Relaxed structures: Pnma BaI2(001) on I-42d CuGaSe2(101)

3 cells of BaI2(001) on 4 of CuGaSe2(101), with [110] along [1-3-1]; the film is strained by +1.8% and −3.6% in the plane and +1.1% along its normal. The learned potential PET-MAD placed the film on the substrate, for up to three pairs of terminations. DFT then relaxed up to 6 Å on each side of the interface, with the rest of the substrate held and the rest of the film rigid, and the same atoms of each slab alone.

The interface (24 Ba, 40 Cu, 40 Ga, 48 I and 80 Se atoms), relaxed in r2SCAN+rVV10:
232
Lattice="8.3915 6.1885 0 -5.5943 12.3769 0 0 0 60.48" pbc="T T F"
Se -1.382 5.305 7.275
Se 4.212 5.305 7.275
Se -4.179 11.494 7.275
Se 1.415 11.493 7.275
Se 1.314 2.914 8.286
Se -1.483 9.103 8.286
Se 4.111 9.103 8.286
Se 1.314 15.291 8.286
Ga -0.393 7.027 8.463
Ga 5.201 7.027 8.463
Ga -3.19 13.215 8.463
Ga 2.404 13.215 8.463
Ga 2.785 4.657 9.06
Ga -0.012 10.845 9.06
Ga 5.582 10.845 9.06
Ga 2.785 17.034 9.06
Se 1.484 6.612 9.839
Se 7.079 6.612 9.839
Se -1.313 12.8 9.839
Se 4.281 12.8 9.839
Cu 0.112 2.336 10.279
Cu -2.685 8.524 10.279
Cu 2.91 8.524 10.279
Cu 0.112 14.713 10.279
Se -1.396 4.105 10.976
Se 4.198 4.105 10.976
Se -4.193 10.294 10.976
Se 1.401 10.294 10.976
Cu -0.032 5.978 11.592
Cu 5.562 5.978 11.592
Cu -2.83 12.167 11.592
Cu 2.765 12.167 11.592
Se 1.394 1.666 12.21
Se -1.404 7.855 12.21
Se 4.191 7.855 12.21
Se 1.393 14.043 12.21
Ga 2.797 3.527 12.851
Ga 0 9.715 12.851
Ga 5.594 9.715 12.851
Ga 2.797 15.904 12.851
Se 1.377 5.39 13.475
Se 6.971 5.39 13.475
Se -1.42 11.579 13.475
Se 4.174 11.579 13.475
Ga 0 1.065 14.099
Ga -2.797 7.253 14.099
Ga 2.797 7.253 14.099
Ga 0 13.442 14.099
Se 1.399 9.126 14.742
Se 6.993 9.126 14.742
Se -1.399 15.315 14.742
Se 4.196 15.315 14.742
Cu 0 4.791 15.346
Cu 5.594 4.791 15.346
Cu -2.797 10.98 15.346
Cu 2.797 10.98 15.346
Se -1.377 6.654 15.97
Se 4.217 6.654 15.97
Se -4.174 12.843 15.97
Se 1.42 12.843 15.97
Cu 2.797 2.329 16.594
Cu 0 8.518 16.594
Cu 5.594 8.518 16.594
Cu 2.797 14.706 16.594
Se 1.399 4.183 17.198
Se -1.399 10.371 17.198
Se 4.196 10.371 17.198
Se 1.399 16.559 17.198
Ga 2.797 6.055 17.841
Ga 0 12.244 17.841
Ga 5.594 12.244 17.841
Ga 2.797 18.432 17.841
Se 1.377 7.919 18.465
Se 6.971 7.919 18.465
Se -1.42 14.107 18.465
Se 4.174 14.107 18.465
Ga 0 3.593 19.089
Ga -2.797 9.782 19.089
Ga 2.797 9.782 19.089
Ga 0 15.97 19.089
Se -1.399 5.466 19.732
Se 4.196 5.466 19.732
Se -4.196 11.655 19.732
Se 1.399 11.655 19.732
Cu 0 7.32 20.337
Cu 5.594 7.32 20.337
Cu -2.797 13.508 20.337
Cu 2.797 13.508 20.337
Se 1.42 2.994 20.96
Se -1.377 9.183 20.96
Se 4.217 9.183 20.96
Se 1.42 15.371 20.96
Cu 2.797 4.858 21.584
Cu 0 11.046 21.584
Cu 5.594 11.046 21.584
Cu 2.797 17.235 21.584
Se 1.399 6.711 22.189
Se 6.993 6.711 22.189
Se -1.399 12.9 22.189
Se 4.196 12.899 22.189
Ga 0 2.396 22.832
Ga -2.797 8.584 22.832
Ga 2.797 8.584 22.832
Ga 0 14.773 22.832
Se -1.42 4.259 23.455
Se 4.174 4.259 23.455
Se -4.217 10.447 23.455
Se 1.377 10.447 23.455
Ga 0 6.122 24.079
Ga 5.594 6.122 24.079
Ga -2.797 12.31 24.079
Ga 2.797 12.31 24.079
Se 1.399 1.806 24.722
Se -1.399 7.995 24.722
Se 4.196 7.995 24.722
Se 1.399 14.183 24.722
Cu 2.797 3.66 25.327
Cu 0 9.848 25.327
Cu 5.594 9.848 25.327
Cu 2.797 16.037 25.327
Se 1.42 5.523 25.951
Se 7.014 5.523 25.951
Se -1.377 11.711 25.951
Se 4.217 11.711 25.951
Cu -0.014 1.208 26.569
Cu -2.758 7.344 26.577
Cu 2.794 7.379 26.572
Cu 0 13.573 26.582
Se -4.106 9.257 27.094
Se 1.377 9.22 27.169
Se 6.981 9.248 27.174
Se -1.39 15.442 27.179
Ga -0.021 4.925 27.827
Ga 5.593 4.945 27.822
Ga -2.757 11.109 27.835
Ga 2.815 11.053 27.825
Se 4.188 6.819 28.428
Se -4.152 13.016 28.388
Se 1.517 13.029 28.375
Se -1.482 6.747 28.499
Ga -0.033 8.615 29.046
Ga 2.966 14.885 29.008
Ga 2.856 2.492 29.12
Ga 5.664 8.67 29.133
Se 1.571 16.798 29.647
Se 4.185 10.544 29.748
Se -1.3 10.607 29.704
Se 1.377 4.319 29.755
Cu 2.425 6.466 29.904
Cu -0.164 12.711 29.91
Cu -0.23 0.522 29.958
Cu 5.497 12.491 30.399
Cu 0.093 15.255 30.371
Se 4.142 14.362 30.98
Se 6.609 7.907 31.135
Se 1.058 7.978 31.051
Se -1.659 14.063 31.1
Cu 2.823 9.431 31.237
Cu 0.158 2.963 31.253
Cu -2.801 9.939 31.387
I -2.051 5.201 32.697
I 1.169 12.826 33.323
I 1.606 2.87 33.499
Ba 0.951 6.204 33.73
I -2.607 11.03 33.735
Ba -0.394 15.867 33.793
I 2.839 9.289 34.008
Ba 4.417 13.874 34.027
I 6.803 6.782 34.345
I 3.465 5.613 35.913
I -1.038 7.916 35.858
I 2.437 15.891 35.892
Ba 0.437 10.995 36.204
Ba -4.474 12.883 36.357
Ba 5.049 8.668 36.545
I -1.151 14.12 36.818
I -0.17 4.03 36.979
I 3.765 12.13 37.024
I 6.428 5.967 38.703
I 1.766 8.03 38.703
I -2.896 10.093 38.703
Ba 3.06 4.697 39.165
Ba -1.602 6.76 39.165
Ba 2.127 15.011 39.165
I 1.595 1.468 39.742
I 5.325 9.719 39.742
I 0.663 11.782 39.742
I 0.331 4.852 41.272
I 4.06 13.103 41.272
I -0.602 15.166 41.272
Ba 7.257 7.808 41.848
Ba 2.595 9.871 41.848
Ba -2.067 11.934 41.848
I 3.89 6.541 42.311
I -0.772 8.604 42.311
I 2.958 16.855 42.311
I 2.023 2.412 44.11
I 5.753 10.663 44.11
I 1.091 12.726 44.11
Ba 0.73 5.746 44.575
Ba 4.459 13.997 44.575
Ba -0.203 16.06 44.575
I 6.855 6.912 45.15
I 2.193 8.975 45.15
I -2.469 11.038 45.15
I 3.46 5.593 46.679
I -1.202 7.655 46.679
I 2.527 15.907 46.679
Ba 4.923 8.824 47.255
Ba 0.261 10.886 47.255
Ba -4.401 12.949 47.255
I -0.101 3.903 47.718
I 3.628 12.154 47.718
I -1.034 14.217 47.718
I 6.435 5.974 49.483
I 1.773 8.037 49.483
I -2.889 10.1 49.483
Ba 3.089 4.729 50.154
Ba -1.573 6.792 50.154
Ba 2.156 15.043 50.154
I 1.654 1.58 50.478
I 5.383 9.832 50.478
I 0.722 11.894 50.478
I 0.336 4.84 52.387
Ba 7.244 7.745 52.353
Ba 2.582 9.808 52.353
Ba -2.08 11.87 52.353
I 4.066 13.091 52.387
I -0.596 15.154 52.387
I 4.052 6.841 53.2
I -0.61 8.904 53.2
I 3.12 17.155 53.2

The strained slab of Pnma BaI2(001) alone (24 Ba and 48 I atoms), relaxed in r2SCAN+rVV10:
72
Lattice="8.3915 6.1885 0 -5.5943 12.3769 0 0 0 33.6" pbc="T T F"
I 2.214 2.773 6.807
I 5.943 11.024 6.807
I 1.281 13.087 6.807
I 6.892 6.967 7.631
I 2.231 9.029 7.631
I -2.432 11.092 7.631
Ba 0.743 5.736 7.662
Ba 4.472 13.987 7.662
Ba -0.19 16.05 7.662
I 3.543 5.764 9.535
I -1.119 7.827 9.535
I 2.611 16.078 9.535
Ba 4.979 8.912 9.863
Ba 0.318 10.975 9.863
Ba -4.345 13.038 9.863
I -0.063 3.969 10.532
I 3.667 12.22 10.532
I -0.995 14.283 10.532
I 6.457 6.027 12.296
I 1.795 8.09 12.296
I -2.867 10.152 12.296
Ba 3.089 4.756 12.758
Ba -1.573 6.819 12.758
Ba 2.156 15.071 12.758
I 1.624 1.528 13.335
I 5.354 9.779 13.335
I 0.692 11.842 13.335
I 0.359 4.912 14.865
I 4.089 13.163 14.865
I -0.573 15.226 14.865
Ba 7.285 7.868 15.441
Ba 2.623 9.931 15.441
Ba -2.038 11.994 15.441
I 3.919 6.601 15.904
I -0.743 8.664 15.904
I 2.987 16.915 15.904
I 2.052 2.471 17.704
I 5.782 10.723 17.704
I 1.119 12.786 17.704
Ba 0.758 5.805 18.168
Ba 4.488 14.057 18.168
Ba -0.174 16.119 18.168
I 6.884 6.972 18.744
I 2.222 9.035 18.744
I -2.44 11.098 18.744
I 3.488 5.652 20.272
I -1.174 7.715 20.272
I 2.556 15.966 20.272
Ba 4.951 8.883 20.848
Ba 0.29 10.946 20.848
Ba -4.372 13.009 20.848
I -0.073 3.963 21.311
I 3.657 12.214 21.311
I -1.005 14.277 21.311
I 6.464 6.034 23.076
I 1.802 8.097 23.076
I -2.86 10.16 23.076
Ba 3.118 4.789 23.747
Ba -1.544 6.851 23.747
Ba 2.185 15.103 23.747
I 1.683 1.64 24.071
I 5.412 9.891 24.071
I 0.75 11.954 24.071
Ba 7.273 7.804 25.946
Ba 2.611 9.867 25.946
Ba -2.051 11.93 25.946
I 0.365 4.899 25.981
I 4.095 13.151 25.981
I -0.567 15.213 25.981
I 4.081 6.901 26.793
I -0.581 8.963 26.793
I 3.149 17.215 26.793

The interface (24 Ba, 40 Cu, 40 Ga, 48 I and 80 Se atoms), relaxed in r2SCAN+rVV10:
232
Lattice="8.3915 6.1885 0 -5.5943 12.3769 0 0 0 60.48" pbc="T T F"
Se 1.018 7.855 7.118
Se 6.612 7.855 7.118
Se -1.78 14.043 7.118
Se 3.815 14.043 7.118
Cu -0.081 0.382 7.808
Cu -2.878 6.571 7.808
Cu 2.717 6.571 7.808
Cu -0.081 12.759 7.808
Cu -0.322 2.949 8.404
Cu -3.119 9.137 8.404
Cu 2.475 9.137 8.404
Cu -0.322 15.326 8.404
Se -1.294 5.226 8.701
Se 4.3 5.226 8.701
Se -4.092 11.415 8.701
Se 1.503 11.415 8.701
Ga 0.085 7.199 9.21
Ga 5.679 7.199 9.21
Ga -2.712 13.387 9.21
Ga 2.882 13.387 9.21
Se 1.42 2.841 9.955
Se -1.377 9.029 9.955
Se 4.217 9.029 9.955
Se 1.42 15.217 9.955
Ga 2.802 4.752 10.551
Ga 0.004 10.941 10.551
Ga 5.599 10.941 10.551
Ga 2.802 17.129 10.551
Se 1.395 6.607 11.19
Se 6.989 6.607 11.19
Se -1.402 12.796 11.19
Se 4.192 12.796 11.19
Cu -0.005 2.265 11.793
Cu -2.803 8.454 11.793
Cu 2.792 8.454 11.793
Cu -0.005 14.642 11.793
Se -1.377 4.126 12.417
Se 4.217 4.126 12.417
Se -4.174 10.314 12.417
Se 1.42 10.314 12.417
Cu 0 5.989 13.04
Cu 5.594 5.989 13.04
Cu -2.797 12.177 13.04
Cu 2.797 12.177 13.04
Se 1.399 1.654 13.645
Se -1.399 7.842 13.645
Se 4.196 7.842 13.645
Se 1.399 14.031 13.645
Ga 2.797 3.527 14.288
Ga 0 9.715 14.288
Ga 5.594 9.715 14.288
Ga 2.797 15.904 14.288
Se 1.377 5.39 14.912
Se 6.971 5.39 14.912
Se -1.42 11.579 14.912
Se 4.174 11.579 14.912
Ga 0 1.065 15.535
Ga -2.797 7.253 15.535
Ga 2.797 7.253 15.535
Ga 0 13.442 15.535
Se 1.399 9.126 16.179
Se 6.993 9.126 16.179
Se -1.399 15.315 16.179
Se 4.196 15.315 16.179
Cu 0 4.791 16.783
Cu 5.594 4.791 16.783
Cu -2.797 10.98 16.783
Cu 2.797 10.98 16.783
Se -1.377 6.654 17.407
Se 4.217 6.654 17.407
Se -4.174 12.843 17.407
Se 1.42 12.843 17.407
Cu 2.797 2.329 18.03
Cu 0 8.518 18.03
Cu 5.594 8.518 18.03
Cu 2.797 14.706 18.03
Se 1.399 4.183 18.635
Se -1.399 10.371 18.635
Se 4.196 10.371 18.635
Se 1.399 16.559 18.635
Ga 2.797 6.055 19.278
Ga 0 12.244 19.278
Ga 5.594 12.244 19.278
Ga 2.797 18.432 19.278
Se 1.377 7.919 19.902
Se 6.971 7.919 19.902
Se -1.42 14.107 19.902
Se 4.174 14.107 19.902
Ga 0 3.593 20.526
Ga -2.797 9.782 20.526
Ga 2.797 9.782 20.526
Ga 0 15.97 20.526
Se -1.399 5.466 21.169
Se 4.196 5.466 21.169
Se -4.196 11.655 21.169
Se 1.399 11.655 21.169
Cu 0 7.32 21.773
Cu 5.594 7.32 21.773
Cu -2.797 13.508 21.773
Cu 2.797 13.508 21.773
Se 1.42 2.994 22.397
Se -1.377 9.183 22.397
Se 4.217 9.183 22.397
Se 1.42 15.371 22.397
Cu 2.797 4.858 23.021
Cu 0 11.046 23.021
Cu 5.594 11.046 23.021
Cu 2.797 17.235 23.021
Se 1.399 6.711 23.625
Se 6.993 6.711 23.625
Se -1.399 12.9 23.625
Se 4.196 12.899 23.625
Ga 0 2.396 24.268
Ga -2.797 8.584 24.268
Ga 2.797 8.584 24.268
Ga 0 14.773 24.268
Se -1.42 4.259 24.892
Se 4.174 4.259 24.892
Se -4.217 10.447 24.892
Se 1.377 10.447 24.892
Ga 0 6.122 25.516
Ga 5.594 6.122 25.516
Ga -2.797 12.31 25.516
Ga 2.797 12.31 25.516
Se 1.401 1.802 26.156
Se -1.379 7.997 26.172
Se 4.199 8 26.154
Se 1.411 14.182 26.166
Cu 2.782 3.662 26.802
Cu 0.016 9.858 26.791
Cu 5.587 9.861 26.773
Cu 2.803 16.049 26.808
Se 1.386 5.528 27.4
Se 7.024 5.57 27.369
Se -1.372 11.733 27.388
Se 4.246 11.764 27.378
Cu 2.829 7.346 28.003
Cu 0.072 1.212 28.083
Cu -2.597 7.293 28.138
Cu 0.131 13.486 28.097
Se -4.05 9.205 28.528
Se -1.242 15.432 28.499
Se -1.361 3.065 28.588
Se 1.487 9.269 28.595
Ga -0.06 5.019 29.312
Ga 5.574 5.078 29.266
Ga -2.796 11.182 29.272
Ga 2.832 11.181 29.253
Ga 2.396 2.622 29.704
Ga 2.427 15.062 29.851
Se 4.037 6.774 29.957
Se -4.274 12.942 30.028
Se -1.36 6.851 30.145
Se 1.381 12.949 30.084
Ga 5.433 8.675 30.297
Ga -0.019 8.836 30.412
Se 1.496 4.319 31.022
Se 4.432 10.722 30.954
Se 1.443 16.804 30.998
Se -1.433 10.583 31.103
I 6.416 7.804 32.696
I 1.313 9.092 32.956
I -3.684 11.577 33.727
Ba 1.108 2.492 33.873
Ba -0.29 12.19 33.868
Ba 4.554 10.438 34.147
I -2.4 7.485 34.229
I 2.629 5.598 34.378
I 1.271 15.64 34.37
I -0.983 4.112 35.975
I 2.473 12.314 35.963
I -1.97 14.32 36.044
Ba 4.025 15.539 36.436
Ba 0.353 7.249 36.458
Ba 5.065 5.016 36.677
I -0.94 10.513 36.997
I -0.102 0.379 37.082
I 3.776 8.552 37.062
I 1.844 4.368 38.824
I -2.818 6.431 38.824
I 0.912 14.682 38.824
Ba 6.868 9.286 39.286
Ba 2.206 11.349 39.286
Ba -2.456 13.412 39.286
I 5.403 6.058 39.864
I 0.741 8.12 39.864
I -3.92 10.183 39.864
I 0.409 1.191 41.393
I 4.139 9.442 41.393
I -0.523 11.505 41.393
Ba 2.673 6.21 41.969
Ba -1.989 8.272 41.969
Ba 1.741 16.524 41.969
I -0.693 4.942 42.432
I 3.036 13.193 42.432
I -1.626 15.256 42.432
I 5.831 7.001 44.232
I 1.169 9.064 44.232
I -3.493 11.127 44.232
Ba 0.808 2.084 44.696
Ba 4.538 10.335 44.696
Ba -0.124 12.398 44.696
I 2.271 5.314 45.272
I -2.391 7.376 45.272
I 1.339 15.628 45.272
I -1.124 3.994 46.8
I 2.605 12.245 46.8
I -2.057 14.308 46.8
Ba 5.001 5.162 47.376
Ba 0.339 7.225 47.376
Ba 4.069 15.476 47.376
I -0.023 0.242 47.839
I 3.706 8.493 47.839
I -0.956 10.556 47.839
I 1.852 4.376 49.604
I -2.81 6.439 49.604
I 0.919 14.69 49.604
Ba 6.897 9.319 50.275
Ba 2.235 11.381 50.275
Ba -2.427 13.444 50.275
I 5.462 6.17 50.599
I 0.8 8.233 50.599
I -3.862 10.296 50.599
I 0.415 1.178 52.509
Ba 2.661 6.146 52.474
Ba -2.001 8.209 52.474
I 4.144 9.429 52.509
I -0.518 11.492 52.509
Ba 1.728 16.46 52.474
I 4.13 3.179 53.321
I -0.531 5.242 53.321
I 3.198 13.493 53.321
